Relaxed structures from a DFT study of interstitial C at the Si core of the basal 30° Shockley partial in SiC (P63mc)

They can include metastable forms and reference structures, such as a clean host or a free molecule. Learned potentials proposed many of the starting structures, and made any amorphous part.

The defect in the perfect supercell (C449Si448, charge -1, net moment 1 μB), relaxed in r2SCAN:
897
Lattice="18.6574 -20.1532 -1.5388 18.6574 20.1532 1.5388 0 0 12.3107" pbc="T T T"
C 18.697 -17.574 -0.932
Si 21.328 -15.117 -0.02
C 15.958 -13.179 0.021
C 21.326 -13.223 0.003
Si 14.196 -12.572 0.012
Si 19.54 -12.612 0.004
Si 24.876 -12.598 -0.002
C 14.202 -10.684 0.008
C 19.545 -10.705 0.007
C 24.878 -10.701 0
Si 10.658 -10.076 0.004
Si 15.99 -10.079 0.007
Si 21.32 -10.083 0.003
Si 26.653 -10.079 -0.001
C 10.66 -8.188 0.002
C 15.991 -8.188 0.004
C 21.322 -8.19 0.003
C 26.654 -8.189 0
Si 7.107 -7.558 -0.001
Si 12.437 -7.556 0.003
Si 17.769 -7.56 0.004
Si 23.098 -7.56 0.001
Si 28.43 -7.559 -0.001
C 7.109 -5.665 -0.003
C 12.438 -5.662 0.001
C 17.769 -5.663 0.003
C 23.099 -5.664 0.002
C 28.43 -5.664 0
Si 5.331 -5.04 -0.007
Si 10.661 -5.039 -0.001
Si 15.992 -5.041 0.002
Si 21.322 -5.041 0.002
Si 26.653 -5.04 0.001
Si 31.984 -5.039 -0.001
C 5.332 -3.153 -0.01
C 10.662 -3.151 -0.004
C 15.992 -3.151 0
C 21.322 -3.152 0.002
C 26.652 -3.151 0.002
C 31.983 -3.152 0.001
Si 3.553 -2.519 -0.015
Si 8.885 -2.519 -0.006
Si 14.216 -2.521 -0.001
Si 19.545 -2.522 0.001
Si 24.875 -2.521 0.002
Si 30.208 -2.519 0.002
C 3.556 -0.628 -0.019
C 8.888 -0.625 -0.009
C 14.217 -0.626 -0.003
C 19.545 -0.626 0.001
C 24.874 -0.626 0.003
C 30.206 -0.624 0.006
C 35.528 -0.64 0.005
Si 15.992 -0.003 -0.001
Si 21.321 -0.003 0.002
Si 26.651 -0.002 0.004
Si 31.987 0.003 0.007
Si 15.932 -15.049 0.056
C 17.662 -15.596 0.161
Si 17.577 -17.469 0.345
Si 20.397 -17.624 1.503
C 20.412 -15.726 1.525
C 23.99 -13.227 1.537
Si 22.209 -12.597 1.539
C 11.543 -10.697 1.545
C 22.212 -10.699 1.543
Si 13.321 -10.071 1.547
Si 18.659 -10.079 1.547
Si 23.987 -10.079 1.539
C 7.995 -8.189 1.539
C 13.324 -8.183 1.545
C 18.658 -8.187 1.544
C 23.988 -8.188 1.54
C 29.319 -8.189 1.538
Si 9.772 -7.557 1.54
Si 15.103 -7.558 1.543
Si 20.434 -7.559 1.541
Si 25.764 -7.559 1.539
C 9.773 -5.663 1.538
C 15.103 -5.662 1.541
C 20.434 -5.663 1.541
C 25.765 -5.664 1.54
C 31.095 -5.664 1.538
Si 7.996 -5.039 1.535
Si 13.327 -5.04 1.54
Si 18.657 -5.041 1.541
Si 23.988 -5.041 1.54
Si 29.318 -5.04 1.539
C 7.997 -3.151 1.532
C 13.328 -3.151 1.538
C 18.657 -3.151 1.54
C 23.987 -3.151 1.541
C 29.317 -3.151 1.54
Si 6.218 -2.518 1.529
Si 11.55 -2.52 1.535
Si 16.881 -2.521 1.539
Si 22.21 -2.521 1.541
Si 27.541 -2.52 1.541
Si 32.872 -2.518 1.54
C 0.875 -0.614 1.517
C 6.221 -0.625 1.525
C 11.553 -0.626 1.533
C 16.881 -0.626 1.538
C 22.209 -0.626 1.541
C 27.538 -0.626 1.543
C 32.869 -0.624 1.546
Si 2.66 0.01 1.514
Si 7.996 -0.001 1.529
Si 13.328 -0.002 1.535
Si 18.657 -0.003 1.539
Si 23.986 -0.002 1.542
Si 29.315 -0.001 1.544
C 2.674 1.88 1.522
C 8.004 1.887 1.53
C 13.33 1.887 1.535
C 18.657 1.886 1.539
C 23.984 1.886 1.542
C 29.309 1.888 1.547
Si 4.442 2.512 1.524
Si 9.776 2.518 1.533
Si 15.105 2.517 1.537
Si 20.433 2.517 1.54
Si 25.761 2.518 1.544
C 4.453 4.41 1.535
C 9.778 4.413 1.534
C 15.106 4.412 1.537
C 20.433 4.412 1.54
C 25.76 4.413 1.545
Si 7.999 5.036 1.533
Si 13.328 5.036 1.536
Si 18.657 5.036 1.538
Si 23.985 5.036 1.542
Si 29.312 5.038 1.549
C 7.999 6.926 1.536
C 13.328 6.925 1.536
C 18.657 6.924 1.538
C 23.985 6.924 1.541
C 29.312 6.928 1.547
Si 11.55 7.556 1.536
Si 16.88 7.555 1.537
Si 22.209 7.555 1.539
Si 27.538 7.557 1.544
C 16.88 9.449 1.536
C 22.21 9.449 1.538
C 11.55 9.451 1.537
C 27.538 9.452 1.541
Si 13.326 10.075 1.537
Si 18.657 10.073 1.536
Si 23.987 10.074 1.539
C 13.326 11.963 1.537
C 18.657 11.96 1.535
C 23.988 11.961 1.537
Si 15.103 12.594 1.536
Si 20.434 12.593 1.535
C 15.103 14.487 1.536
C 20.435 14.484 1.531
Si 18.658 15.112 1.531
C 18.66 16.997 1.522
Si 16.874 17.625 1.537
C 15.059 -15.729 1.582
Si 18.641 -15.058 1.606
C 13.311 -13.217 1.553
C 18.661 -13.185 1.575
Si 16.875 -12.581 1.556
C 16.877 -10.689 1.551
Si 34.651 0.006 1.551
C 34.573 1.893 1.608
Si 31.087 2.52 1.552
C 31.086 4.416 1.555
C 18.622 -18.268 1.667
C 17.756 -15.729 3.131
Si 15.979 -15.11 3.107
Si 21.315 -15.118 3.066
C 15.985 -13.22 3.095
C 21.324 -13.224 3.08
Si 14.209 -12.592 3.09
Si 19.552 -12.577 3.099
Si 24.877 -12.598 3.074
C 14.211 -10.696 3.085
C 19.55 -10.686 3.093
C 24.878 -10.701 3.077
Si 10.658 -10.076 3.083
Si 15.991 -10.074 3.088
Si 21.326 -10.074 3.083
Si 26.653 -10.079 3.076
C 10.659 -8.187 3.081
C 15.99 -8.185 3.084
C 21.324 -8.185 3.081
C 26.654 -8.189 3.077
Si 7.106 -7.558 3.077
Si 12.437 -7.556 3.083
Si 17.769 -7.559 3.083
Si 23.1 -7.557 3.079
Si 28.43 -7.559 3.077
C 7.107 -5.664 3.074
C 12.438 -5.662 3.08
C 17.769 -5.663 3.081
C 23.1 -5.662 3.079
C 28.43 -5.664 3.078
Si 5.33 -5.038 3.071
Si 10.661 -5.039 3.077
Si 15.992 -5.041 3.08
Si 21.322 -5.041 3.079
Si 26.653 -5.04 3.079
Si 31.983 -5.039 3.077
C 5.331 -3.152 3.068
C 10.662 -3.151 3.074
C 15.993 -3.151 3.078
C 21.322 -3.151 3.079
C 26.651 -3.152 3.08
C 31.981 -3.151 3.079
Si 3.552 -2.516 3.065
Si 8.885 -2.519 3.071
Si 14.216 -2.521 3.076
Si 19.545 -2.521 3.079
Si 24.875 -2.521 3.08
Si 30.204 -2.52 3.08
C 3.551 -0.627 3.059
C 8.888 -0.626 3.068
C 14.217 -0.626 3.075
C 19.545 -0.626 3.078
C 24.873 -0.626 3.081
C 30.198 -0.627 3.084
C 35.528 -0.626 3.085
Si 5.327 0 3.063
Si 10.663 -0.002 3.071
Si 15.993 -0.003 3.076
Si 21.321 -0.003 3.079
Si 26.65 -0.002 3.082
Si 31.974 -0.001 3.086
Si 37.298 0.012 3.072
C 5.337 1.887 3.065
C 10.667 1.887 3.071
C 15.994 1.886 3.076
C 21.321 1.886 3.079
C 26.646 1.887 3.084
C 31.939 1.886 3.108
Si 7.109 2.517 3.068
Si 12.441 2.518 3.074
Si 17.769 2.517 3.077
Si 23.097 2.517 3.081
Si 28.422 2.519 3.087
Si 33.695 2.525 3.128
C 7.113 4.413 3.072
C 12.442 4.413 3.074
C 17.77 4.412 3.077
C 23.097 4.412 3.081
C 28.422 4.414 3.088
Si 5.332 5.034 3.07
Si 10.664 5.036 3.073
Si 15.993 5.036 3.076
Si 21.321 5.036 3.079
Si 26.648 5.037 3.084
Si 31.957 5.046 3.104
C 10.664 6.926 3.074
C 15.992 6.924 3.076
C 21.321 6.924 3.078
C 26.648 6.926 3.083
Si 8.885 7.556 3.074
Si 14.216 7.556 3.075
Si 19.545 7.555 3.077
Si 24.873 7.556 3.08
Si 30.198 7.562 3.088
C 19.545 9.449 3.075
C 8.886 9.452 3.076
C 14.215 9.45 3.075
C 24.874 9.45 3.078
Si 10.661 10.075 3.076
Si 15.992 10.074 3.075
Si 21.322 10.074 3.076
Si 26.651 10.076 3.08
C 15.992 11.962 3.075
C 21.322 11.961 3.074
Si 12.438 12.595 3.076
Si 17.769 12.594 3.073
Si 23.099 12.595 3.074
C 17.768 14.486 3.071
C 23.099 14.489 3.071
Si 15.991 15.111 3.075
Si 21.321 15.115 3.069
C 15.989 16.995 3.078
C 21.321 17.002 3.066
Si 19.543 17.64 3.067
Si 17.757 -17.629 3.156
C 18.661 -18.272 4.632
Si 20.439 -17.637 4.603
C 15.09 -15.737 4.644
C 20.434 -15.738 4.613
Si 18.657 -15.109 4.647
C 13.32 -13.225 4.629
C 18.66 -13.218 4.635
C 23.992 -13.227 4.613
Si 16.881 -12.595 4.632
Si 22.213 -12.598 4.617
C 11.546 -10.7 4.622
C 16.88 -10.698 4.627
C 22.214 -10.7 4.619
Si 13.325 -10.077 4.624
Si 18.659 -10.075 4.629
Si 23.989 -10.078 4.617
C 7.995 -8.189 4.616
C 13.325 -8.188 4.621
C 18.657 -8.185 4.624
C 23.989 -8.188 4.617
C 29.319 -8.189 4.616
Si 9.772 -7.557 4.618
Si 15.103 -7.558 4.623
Si 20.434 -7.557 4.62
Si 25.765 -7.559 4.617
C 9.773 -5.663 4.616
C 15.103 -5.663 4.62
C 20.434 -5.662 4.619
C 25.765 -5.663 4.618
C 31.094 -5.664 4.616
Si 7.996 -5.039 4.613
Si 13.327 -5.04 4.618
Si 18.657 -5.041 4.62
Si 23.988 -5.04 4.618
Si 29.318 -5.04 4.617
C 7.998 -3.152 4.609
C 13.328 -3.151 4.615
C 18.657 -3.151 4.618
C 23.987 -3.151 4.619
C 29.316 -3.152 4.619
Si 6.219 -2.519 4.606
Si 11.551 -2.52 4.613
Si 16.881 -2.521 4.617
Si 22.21 -2.521 4.619
Si 27.539 -2.521 4.619
Si 32.871 -2.518 4.618
C 0.888 -0.629 4.599
C 6.223 -0.627 4.601
C 11.554 -0.626 4.61
C 16.881 -0.626 4.616
C 22.209 -0.626 4.618
C 27.535 -0.627 4.622
C 32.865 -0.624 4.624
Si 2.663 0.006 4.596
Si 7.998 -0.001 4.605
Si 13.329 -0.002 4.613
Si 18.657 -0.003 4.617
Si 23.985 -0.003 4.62
Si 29.311 -0.002 4.624
Si 34.643 0.006 4.625
C 2.658 1.894 4.592
C 8.004 1.886 4.605
C 13.332 1.886 4.612
C 18.657 1.886 4.617
C 23.983 1.886 4.62
C 29.297 1.887 4.632
C 34.625 1.896 4.649
Si 4.437 2.517 4.599
Si 9.777 2.518 4.609
Si 15.106 2.517 4.614
Si 20.433 2.517 4.618
Si 25.76 2.518 4.623
Si 31.068 2.521 4.641
C 4.441 4.414 4.607
C 9.778 4.413 4.611
C 15.106 4.412 4.614
C 20.433 4.412 4.618
C 25.76 4.413 4.623
C 31.073 4.416 4.641
Si 7.999 5.036 4.61
Si 13.329 5.036 4.613
Si 18.657 5.036 4.616
Si 23.985 5.036 4.62
Si 29.305 5.039 4.632
C 7.999 6.926 4.612
C 13.329 6.925 4.614
C 18.657 6.924 4.615
C 23.985 6.924 4.619
C 29.309 6.928 4.627
Si 11.551 7.556 4.613
Si 16.88 7.556 4.615
Si 22.209 7.556 4.617
Si 27.536 7.558 4.623
C 16.88 9.45 4.614
C 22.21 9.45 4.615
C 11.551 9.451 4.614
C 27.538 9.453 4.62
Si 13.326 10.075 4.614
Si 18.657 10.074 4.614
Si 23.986 10.075 4.616
C 13.326 11.963 4.615
C 18.657 11.961 4.612
C 23.987 11.963 4.614
Si 15.103 12.594 4.614
Si 20.434 12.595 4.612
C 15.102 14.486 4.614
C 20.433 14.488 4.609
Si 18.656 15.114 4.609
C 18.655 17 4.606
Si 16.878 17.635 4.614
Si 17.774 -17.638 6.134
Si 5.331 -5.04 6.149
C 5.333 -3.153 6.145
Si 3.555 -2.519 6.141
Si 8.886 -2.52 6.148
C 3.56 -0.627 6.134
C 8.891 -0.627 6.144
Si 0.005 -0.004 6.144
Si 5.334 -0.001 6.139
Si 10.665 -0.002 6.148
C 5.34 1.887 6.135
C 10.671 1.887 6.146
Si 7.113 2.517 6.142
Si 12.443 2.518 6.15
C 7.113 4.413 6.147
Si 5.331 5.035 6.146
Si 10.666 5.037 6.149
C 17.767 14.486 6.147
C 23.1 14.488 6.149
Si 21.322 15.114 6.148
C 21.323 16.999 6.144
Si 19.546 17.635 6.143
C 17.768 -15.741 6.177
Si 15.992 -15.119 6.178
Si 21.327 -15.12 6.151
C 15.991 -13.228 6.171
C 21.327 -13.226 6.155
Si 14.215 -12.598 6.168
Si 19.548 -12.599 6.174
Si 24.88 -12.596 6.151
C 14.214 -10.701 6.163
C 19.548 -10.7 6.167
C 24.88 -10.7 6.154
Si 10.66 -10.078 6.16
Si 15.993 -10.08 6.166
Si 21.324 -10.077 6.159
Si 26.654 -10.078 6.154
C 10.66 -8.189 6.158
C 15.991 -8.189 6.162
C 21.323 -8.187 6.157
C 26.654 -8.189 6.155
Si 7.107 -7.558 6.154
Si 12.438 -7.559 6.159
Si 17.769 -7.56 6.162
Si 23.099 -7.559 6.157
Si 28.43 -7.559 6.155
C 7.108 -5.665 6.152
C 12.438 -5.663 6.157
C 17.769 -5.663 6.159
C 23.099 -5.663 6.157
C 28.429 -5.664 6.156
Si 10.662 -5.04 6.154
Si 15.992 -5.041 6.158
Si 21.322 -5.041 6.158
Si 26.653 -5.04 6.157
Si 31.983 -5.039 6.154
C 10.664 -3.152 6.151
C 15.993 -3.151 6.156
C 21.322 -3.152 6.157
C 26.651 -3.152 6.158
C 31.981 -3.151 6.156
Si 14.216 -2.52 6.154
Si 19.545 -2.521 6.157
Si 24.875 -2.521 6.158
Si 30.205 -2.52 6.158
C 14.217 -0.626 6.152
C 19.545 -0.626 6.156
C 24.872 -0.626 6.159
C 30.201 -0.626 6.162
C 35.537 -0.625 6.156
Si 15.993 -0.002 6.154
Si 21.321 -0.003 6.157
Si 26.649 -0.002 6.161
Si 31.979 0 6.164
C 15.994 1.886 6.154
C 21.32 1.886 6.157
C 26.643 1.886 6.164
C 31.966 1.889 6.173
Si 17.769 2.517 6.155
Si 23.097 2.517 6.159
Si 28.418 2.519 6.169
Si 33.742 2.521 6.182
C 12.444 4.413 6.151
C 17.77 4.412 6.155
C 23.096 4.412 6.159
C 28.419 4.414 6.17
Si 15.993 5.036 6.154
Si 21.321 5.036 6.157
Si 26.646 5.037 6.164
Si 31.974 5.039 6.175
C 10.665 6.926 6.151
C 15.992 6.924 6.153
C 21.321 6.924 6.156
C 26.648 6.926 6.161
Si 8.886 7.557 6.151
Si 14.215 7.556 6.153
Si 19.545 7.555 6.154
Si 24.873 7.557 6.158
Si 30.203 7.558 6.165
C 19.545 9.449 6.153
C 8.886 9.452 6.153
C 14.215 9.45 6.153
C 24.874 9.451 6.156
Si 10.662 10.075 6.153
Si 15.992 10.074 6.153
Si 21.322 10.074 6.153
Si 26.651 10.076 6.158
C 15.991 11.961 6.152
C 21.322 11.961 6.151
Si 12.438 12.595 6.154
Si 17.768 12.593 6.15
Si 23.099 12.595 6.152
Si 15.991 15.113 6.152
C 15.989 17.001 6.153
C 18.68 -18.29 7.592
Si 20.463 -17.643 7.68
C 15.101 -15.742 7.717
C 20.447 -15.74 7.688
Si 18.666 -15.129 7.72
C 13.325 -13.228 7.707
C 18.659 -13.236 7.711
C 23.995 -13.223 7.687
Si 16.884 -12.605 7.711
Si 22.215 -12.589 7.69
C 11.548 -10.702 7.7
C 16.88 -10.706 7.704
C 22.215 -10.695 7.693
Si 13.327 -10.08 7.702
Si 18.659 -10.086 7.708
Si 23.989 -10.077 7.694
C 7.995 -8.19 7.693
C 13.326 -8.19 7.699
C 18.657 -8.192 7.701
C 23.989 -8.188 7.695
C 29.319 -8.19 7.693
Si 9.772 -7.558 7.695
Si 15.104 -7.56 7.7
Si 20.433 -7.561 7.698
Si 25.765 -7.558 7.695
C 9.774 -5.664 7.693
C 15.103 -5.664 7.697
C 20.434 -5.664 7.697
C 25.765 -5.663 7.696
C 31.094 -5.664 7.693
Si 7.997 -5.04 7.69
Si 13.327 -5.04 7.695
Si 18.657 -5.042 7.697
Si 23.987 -5.041 7.696
Si 29.318 -5.04 7.695
C 8 -3.153 7.687
C 13.328 -3.151 7.693
C 18.657 -3.152 7.696
C 23.987 -3.152 7.697
C 29.316 -3.152 7.697
Si 6.223 -2.52 7.683
Si 11.551 -2.52 7.69
Si 16.881 -2.521 7.695
Si 22.21 -2.521 7.696
Si 27.54 -2.52 7.697
Si 32.873 -2.519 7.695
C 0.901 -0.644 7.665
C 6.23 -0.628 7.676
C 11.553 -0.626 7.688
C 16.881 -0.626 7.693
C 22.209 -0.626 7.696
C 27.537 -0.626 7.699
C 32.87 -0.625 7.699
Si 2.676 -0.004 7.675
Si 8.002 -0.001 7.681
Si 13.328 -0.002 7.691
Si 18.657 -0.003 7.695
Si 23.985 -0.003 7.698
Si 29.315 -0.001 7.701
Si 34.652 0 7.699
C 2.684 1.883 7.669
C 8.014 1.887 7.676
C 13.331 1.887 7.69
C 18.657 1.886 7.694
C 23.983 1.886 7.699
C 29.308 1.888 7.705
C 34.643 1.888 7.707
Si 4.457 2.515 7.677
Si 9.783 2.518 7.683
Si 15.105 2.517 7.692
Si 20.433 2.517 7.696
Si 25.759 2.518 7.702
Si 31.086 2.519 7.711
C 4.451 4.413 7.685
C 9.782 4.413 7.686
C 15.106 4.412 7.692
C 20.433 4.412 7.695
C 25.759 4.412 7.702
C 31.087 4.414 7.713
Si 8.003 5.037 7.684
Si 13.329 5.036 7.691
Si 18.657 5.035 7.694
Si 23.984 5.036 7.699
Si 29.313 5.037 7.707
C 8.001 6.927 7.688
C 13.328 6.925 7.691
C 18.657 6.924 7.693
C 23.984 6.924 7.697
C 29.314 6.926 7.703
Si 11.551 7.556 7.691
Si 16.88 7.555 7.692
Si 22.209 7.555 7.694
Si 27.539 7.557 7.7
C 16.88 9.449 7.692
C 22.21 9.449 7.692
C 11.55 9.451 7.692
C 27.539 9.451 7.697
Si 13.326 10.074 7.692
Si 18.657 10.073 7.691
Si 23.986 10.075 7.694
C 13.326 11.963 7.692
C 18.657 11.959 7.689
C 23.987 11.962 7.691
Si 15.103 12.594 7.691
Si 20.434 12.593 7.689
C 15.102 14.487 7.691
C 20.434 14.485 7.686
Si 18.656 15.11 7.685
C 18.656 16.995 7.681
Si 16.881 17.634 7.691
Si 17.785 -17.69 9.104
C 17.776 -15.792 9.243
Si 21.355 -15.096 9.214
C 15.996 -13.238 9.249
C 21.334 -13.21 9.222
Si 14.22 -12.602 9.247
Si 24.877 -12.598 9.23
C 14.215 -10.704 9.242
C 19.544 -10.713 9.246
C 24.878 -10.701 9.233
Si 10.659 -10.078 9.237
Si 15.995 -10.084 9.244
Si 21.32 -10.086 9.237
Si 26.653 -10.079 9.232
C 10.66 -8.189 9.235
C 15.992 -8.191 9.239
C 21.322 -8.192 9.236
C 26.654 -8.189 9.233
Si 7.107 -7.559 9.232
Si 12.437 -7.557 9.235
Si 17.769 -7.562 9.239
Si 23.098 -7.561 9.235
Si 28.43 -7.559 9.233
C 7.11 -5.666 9.229
C 12.438 -5.663 9.233
C 17.768 -5.665 9.236
C 23.099 -5.665 9.235
C 28.43 -5.664 9.234
Si 5.333 -5.042 9.227
Si 10.661 -5.039 9.232
Si 15.992 -5.041 9.235
Si 21.322 -5.042 9.235
Si 26.653 -5.04 9.235
Si 31.984 -5.04 9.232
C 5.338 -3.156 9.222
C 10.663 -3.151 9.229
C 15.992 -3.151 9.233
C 21.322 -3.152 9.235
C 26.652 -3.151 9.236
C 31.982 -3.152 9.233
Si 3.561 -2.523 9.218
Si 8.886 -2.519 9.226
Si 14.216 -2.521 9.232
Si 19.545 -2.522 9.235
Si 24.875 -2.521 9.236
Si 30.207 -2.52 9.235
C 3.572 -0.633 9.209
C 8.889 -0.625 9.223
C 14.217 -0.626 9.23
C 19.545 -0.626 9.234
C 24.874 -0.626 9.236
C 30.204 -0.625 9.238
C 35.543 -0.631 9.232
Si 0.018 -0.019 9.2
Si 5.342 0.001 9.213
Si 10.663 -0.001 9.226
Si 15.992 -0.003 9.232
Si 21.321 -0.003 9.235
Si 26.651 -0.002 9.238
Si 31.983 -0.001 9.24
C 5.372 1.887 9.201
C 10.668 1.887 9.226
C 15.993 1.886 9.232
C 21.32 1.886 9.235
C 26.648 1.887 9.24
C 31.977 1.887 9.246
Si 7.129 2.519 9.213
Si 12.442 2.518 9.229
Si 17.769 2.517 9.233
Si 23.096 2.517 9.237
Si 28.425 2.518 9.244
C 7.125 4.415 9.22
C 12.443 4.413 9.229
C 17.769 4.412 9.233
C 23.096 4.412 9.237
C 28.424 4.413 9.245
Si 5.346 5.038 9.22
Si 10.665 5.036 9.228
Si 15.992 5.036 9.231
Si 21.32 5.036 9.235
Si 26.649 5.036 9.24
C 10.664 6.926 9.229
C 15.992 6.924 9.231
C 21.321 6.924 9.233
C 26.649 6.925 9.238
Si 8.886 7.556 9.229
Si 14.215 7.555 9.23
Si 19.544 7.555 9.232
Si 24.874 7.556 9.235
Si 30.207 7.556 9.242
C 14.215 9.449 9.231
C 19.545 9.448 9.23
C 24.874 9.45 9.233
C 8.886 9.452 9.231
Si 10.661 10.075 9.231
Si 15.991 10.073 9.23
Si 21.322 10.073 9.231
Si 26.651 10.075 9.235
C 15.99 11.96 9.23
C 21.323 11.959 9.228
Si 12.438 12.595 9.232
Si 17.767 12.59 9.227
Si 23.1 12.593 9.23
C 17.766 14.479 9.222
C 23.102 14.485 9.227
Si 15.992 15.112 9.228
Si 21.324 15.109 9.225
C 15.991 16.999 9.229
C 21.328 16.994 9.22
Si 19.551 17.623 9.216
Si 16.009 -15.133 9.259
Si 19.54 -12.624 9.262
Si 33.757 2.517 9.251
Si 31.985 5.036 9.25
C 18.856 -18.506 10.32
Si 20.46 -17.611 10.736
C 20.513 -15.704 10.729
C 0.927 -0.706 10.697
Si 2.681 0.009 10.744
C 2.752 1.892 10.722
Si 4.484 2.52 10.735
C 18.655 16.976 10.748
C 15.102 -15.726 10.804
Si 18.665 -15.278 10.849
C 18.653 -13.283 10.796
C 13.319 -13.223 10.784
C 23.992 -13.227 10.769
Si 16.891 -12.614 10.79
Si 22.211 -12.599 10.771
C 11.545 -10.7 10.776
C 16.881 -10.707 10.782
C 22.213 -10.701 10.775
Si 13.323 -10.074 10.777
Si 18.657 -10.085 10.781
Si 23.987 -10.08 10.772
C 7.995 -8.19 10.772
C 13.324 -8.185 10.774
C 18.657 -8.191 10.777
C 23.988 -8.189 10.773
C 29.319 -8.19 10.771
Si 9.772 -7.558 10.773
Si 15.103 -7.559 10.776
Si 20.433 -7.562 10.775
Si 25.764 -7.559 10.772
C 9.773 -5.663 10.771
C 15.103 -5.663 10.774
C 20.434 -5.665 10.774
C 25.764 -5.664 10.773
C 31.095 -5.664 10.771
Si 7.996 -5.039 10.768
Si 13.327 -5.04 10.773
Si 18.657 -5.042 10.774
Si 23.987 -5.041 10.773
Si 29.319 -5.04 10.772
C 7.998 -3.152 10.765
C 13.328 -3.151 10.771
C 18.657 -3.152 10.773
C 23.987 -3.152 10.774
C 29.318 -3.151 10.774
Si 6.22 -2.519 10.762
Si 11.55 -2.52 10.768
Si 16.881 -2.521 10.772
Si 22.21 -2.521 10.774
Si 27.541 -2.52 10.775
Si 32.873 -2.52 10.772
C 6.225 -0.626 10.758
C 11.552 -0.625 10.766
C 16.881 -0.626 10.771
C 22.209 -0.626 10.774
C 27.539 -0.625 10.776
C 32.871 -0.627 10.776
Si 7.999 0 10.762
Si 13.328 -0.002 10.768
Si 18.657 -0.003 10.772
Si 23.986 -0.003 10.775
Si 29.318 -0.001 10.778
Si 34.654 -0.004 10.778
C 8.008 1.888 10.761
C 13.33 1.887 10.768
C 18.657 1.886 10.772
C 23.984 1.886 10.776
C 29.315 1.888 10.782
C 34.648 1.882 10.788
Si 9.779 2.518 10.765
Si 15.105 2.517 10.77
Si 20.433 2.517 10.773
Si 25.761 2.518 10.778
Si 31.096 2.519 10.787
C 4.474 4.418 10.752
C 9.78 4.413 10.767
C 15.106 4.412 10.77
C 20.433 4.412 10.773
C 25.76 4.412 10.778
C 31.091 4.414 10.788
Si 8.001 5.036 10.765
Si 13.328 5.036 10.769
Si 18.657 5.035 10.772
Si 23.985 5.036 10.776
Si 29.316 5.037 10.783
C 8 6.926 10.768
C 13.328 6.925 10.769
C 18.656 6.924 10.771
C 23.985 6.924 10.774
C 29.314 6.926 10.779
Si 11.55 7.556 10.769
Si 16.88 7.555 10.77
Si 22.209 7.555 10.772
Si 27.539 7.556 10.776
C 16.88 9.449 10.769
C 22.21 9.449 10.77
C 11.55 9.451 10.77
C 27.539 9.451 10.774
Si 13.326 10.074 10.77
Si 18.656 10.073 10.769
Si 23.987 10.073 10.771
C 13.326 11.962 10.77
C 18.657 11.959 10.767
C 23.988 11.96 10.769
Si 15.103 12.593 10.769
Si 20.435 12.59 10.767
C 15.102 14.486 10.768
C 20.436 14.48 10.763
Si 18.655 15.1 10.758
Si 16.884 17.628 10.768
Si 5.33 0.003 12.295
Si 10.663 -0.001 12.305
C 5.347 1.89 12.295
C 10.667 1.887 12.305
C 15.993 1.886 12.309
C 21.321 1.886 12.312
C 26.648 1.887 12.316
C 31.986 1.892 12.325
Si 7.114 2.518 12.301
Si 12.441 2.518 12.307
Si 17.769 2.517 12.31
Si 23.097 2.517 12.314
Si 28.425 2.518 12.319
Si 33.773 2.533 12.339
C 7.117 4.414 12.304
C 12.442 4.413 12.308
C 17.769 4.412 12.31
C 23.097 4.412 12.314
C 28.424 4.413 12.32
Si 5.335 5.034 12.303
Si 10.664 5.036 12.306
Si 15.992 5.036 12.309
Si 21.321 5.036 12.312
Si 26.65 5.037 12.317
Si 31.982 5.039 12.327
C 10.664 6.925 12.308
C 15.992 6.924 12.309
C 21.321 6.924 12.311
C 26.649 6.925 12.315
Si 8.885 7.556 12.307
Si 14.215 7.556 12.308
Si 19.545 7.555 12.31
Si 24.874 7.556 12.313
Si 30.203 7.558 12.318
C 14.215 9.45 12.309
C 19.545 9.448 12.308
C 24.874 9.45 12.311
C 8.886 9.451 12.309
Si 10.661 10.075 12.309
Si 15.991 10.073 12.308
Si 21.322 10.073 12.309
Si 26.651 10.075 12.312
C 15.991 11.961 12.308
C 21.323 11.96 12.307
Si 12.438 12.595 12.309
Si 17.768 12.591 12.307
Si 23.102 12.591 12.307
C 17.768 14.483 12.303
C 23.106 14.48 12.304
Si 15.992 15.11 12.306
Si 21.33 15.101 12.302
C 15.99 16.995 12.306
C 21.339 16.977 12.295
Si 19.564 17.593 12.273
Si 18.68 20.047 13.754
